Relaxed crystal structures

Zr3Sn2 (P4/mbm), relaxed in r2SCAN:
{"group": "P4/mbm", "cell": {"a": 7.665, "c": 3.888}, "sites": [["Zr", "2a", 0, 0, 0], ["Zr", "4h", 0.1671, 0.6671, 0.5], ["Sn", "4g", 0.3652, 0.8652, 0]]}

Hf3Sn2 (P4/mbm), relaxed in r2SCAN:
{"group": "P4/mbm", "cell": {"a": 7.565, "c": 3.847}, "sites": [["Hf", "2a", 0, 0, 0], ["Hf", "4h", 0.1661, 0.6661, 0.5], ["Sn", "4g", 0.3638, 0.8638, 0]]}

Ti3Sn2 (P4/mbm), no spin, relaxed in r2SCAN:
{"group": "P4/mbm", "cell": {"a": 7.277, "c": 3.659}, "sites": [["Ti", "2a", 0, 0, 0], ["Ti", "4h", 0.163, 0.663, 0.5], ["Sn", "4g", 0.36, 0.86, 0]]}
